Relaxed structures: Au(111) on BaSO4(001) (baryte structure)

The metal film is strained to fit the substrate, and the learned potential PET-MAD placed it. DFT then relaxed the substrate's upper half and the film's two nearest planes, with the rest of the film rigid.

The substrate's slab alone (16 Ba, 64 O and 16 S atoms), relaxed in r2SCAN+rVV10:
96
Lattice="-8.8478 5.4079 0 -8.8478 -5.4079 0 0 0 34.2514" pbc="T T F"
O -7.122 -4.297 5.5
O -7.122 1.111 5.5
O -9.556 -4.53 5.826
O -9.556 0.878 5.826
S -8.257 -4.295 6.445
O -12.533 -2.902 6.386
Ba -14.875 -1.533 6.413
Ba -6.027 -1.533 6.413
S -8.257 1.113 6.445
O -12.533 2.506 6.386
O -12.686 0.068 6.521
O -3.839 0.068 6.521
O -8.248 -2.985 7.187
O -8.248 2.423 7.187
S -12.711 1.338 7.285
S -3.863 1.338 7.285
Ba -10.505 -1.332 7.543
O -16.868 0.027 7.463
O -8.02 0.027 7.463
Ba -10.506 4.075 7.543
O -14.021 1.474 7.966
O -5.173 1.474 7.966
O -11.592 1.321 8.265
O -2.744 1.321 8.265
O -14.942 -1.347 9.077
O -6.094 -1.347 9.077
O -12.517 -1.388 9.445
O -3.669 -1.388 9.445
Ba -7.23 -4.077 9.808
Ba -7.23 1.331 9.808
O -9.555 -2.539 10
O -9.586 -0.136 10.01
O -0.738 -0.136 10.01
O -9.555 2.869 10
S -13.844 -1.364 10.074
S -4.996 -1.364 10.074
O -5.162 -2.562 10.94
S -9.422 -1.339 10.877
O -13.977 -0.153 10.929
O -5.129 -0.153 10.929
O -5.162 2.846 10.94
S -9.422 4.069 10.877
Ba -11.646 1.37 11.076
Ba -2.798 1.37 11.076
O -8.092 -1.325 11.498
O -8.092 4.083 11.498
O -10.514 -1.352 11.875
O -10.514 4.056 11.875
O -7.182 -4.056 12.606
O -7.182 1.352 12.606
O -9.605 -4.082 12.979
O -9.605 1.326 12.979
Ba -14.901 -1.364 13.403
Ba -6.053 -1.364 13.403
O -12.537 -2.839 13.538
O -12.537 2.568 13.538
S -8.276 -4.066 13.602
O -12.571 0.159 13.551
O -3.723 0.159 13.551
S -8.276 1.341 13.602
S -12.704 1.371 14.405
S -3.856 1.371 14.405
O -8.145 -2.864 14.477
O -16.961 0.141 14.473
O -8.114 0.141 14.473
O -8.145 2.544 14.477
Ba -10.469 -1.325 14.673
Ba -10.469 4.083 14.673
O -14.03 1.397 15.034
O -5.182 1.397 15.034
O -11.606 1.354 15.402
O -2.758 1.354 15.402
O -14.957 -1.314 16.214
O -6.11 -1.314 16.214
O -12.529 -1.464 16.513
O -3.682 -1.464 16.513
Ba -7.196 -4.066 16.936
Ba -7.196 1.342 16.936
O -9.681 -0.014 17.023
O -0.833 -0.014 17.023
S -13.839 -1.329 17.193
S -4.991 -1.329 17.193
O -9.464 -2.415 17.27
O -9.464 2.993 17.27
S -9.445 -1.113 18.027
O -13.864 -0.058 17.956
O -5.016 -0.058 17.956
S -9.444 4.295 18.027
O -5.168 -2.496 18.093
Ba -11.676 1.541 18.065
Ba -2.829 1.541 18.065
O -5.168 2.912 18.093
O -8.141 -0.896 18.643
O -8.141 4.512 18.643
O -10.575 -1.116 18.977
O -10.575 4.291 18.977

The strained film alone (52 Au atoms), relaxed in r2SCAN+rVV10:
52
Lattice="-8.8478 5.4079 0 -8.8478 -5.4079 0 0 0 34.2514" pbc="T T F"
Au -8.146 -3.6 21.153
Au -10.868 -2.769 21.153
Au -13.591 -1.936 21.153
Au -6.104 -1.521 21.153
Au -8.826 -0.688 21.153
Au -1.34 -0.273 21.153
Au -11.549 0.143 21.153
Au -4.062 0.56 21.153
Au -14.271 0.975 21.153
Au -6.785 1.391 21.153
Au -9.507 2.224 21.153
Au -12.229 3.055 21.153
Au -7.465 4.303 21.153
Au -9.776 -4.05 23.523
Au -5.012 -2.802 23.523
Au -7.734 -1.97 23.523
Au -10.457 -1.138 23.523
Au -2.97 -0.722 23.523
Au -13.179 -0.306 23.523
Au -5.693 0.11 23.523
Au -15.902 0.526 23.523
Au -8.415 0.942 23.523
Au -11.137 1.774 23.523
Au -3.651 2.19 23.523
Au -6.373 3.022 23.523
Au -9.096 3.854 23.523
Au -6.612 -3.239 25.846
Au -9.334 -2.407 25.846
Au -12.057 -1.575 25.846
Au -4.57 -1.159 25.846
Au -14.779 -0.743 25.846
Au -7.292 -0.327 25.846
Au -17.501 0.089 25.846
Au -10.015 0.504 25.846
Au -2.528 0.921 25.846
Au -12.737 1.337 25.846
Au -5.251 1.752 25.846
Au -7.973 2.585 25.846
Au -10.695 3.417 25.846
Au -8.2 -3.655 28.213
Au -10.922 -2.823 28.213
Au -13.645 -1.991 28.213
Au -6.158 -1.575 28.213
Au -8.88 -0.743 28.213
Au -1.394 -0.327 28.213
Au -11.603 0.089 28.213
Au -4.116 0.505 28.213
Au -14.325 0.921 28.213
Au -6.839 1.337 28.213
Au -9.561 2.169 28.213
Au -12.283 3 28.213
Au -7.519 4.248 28.213
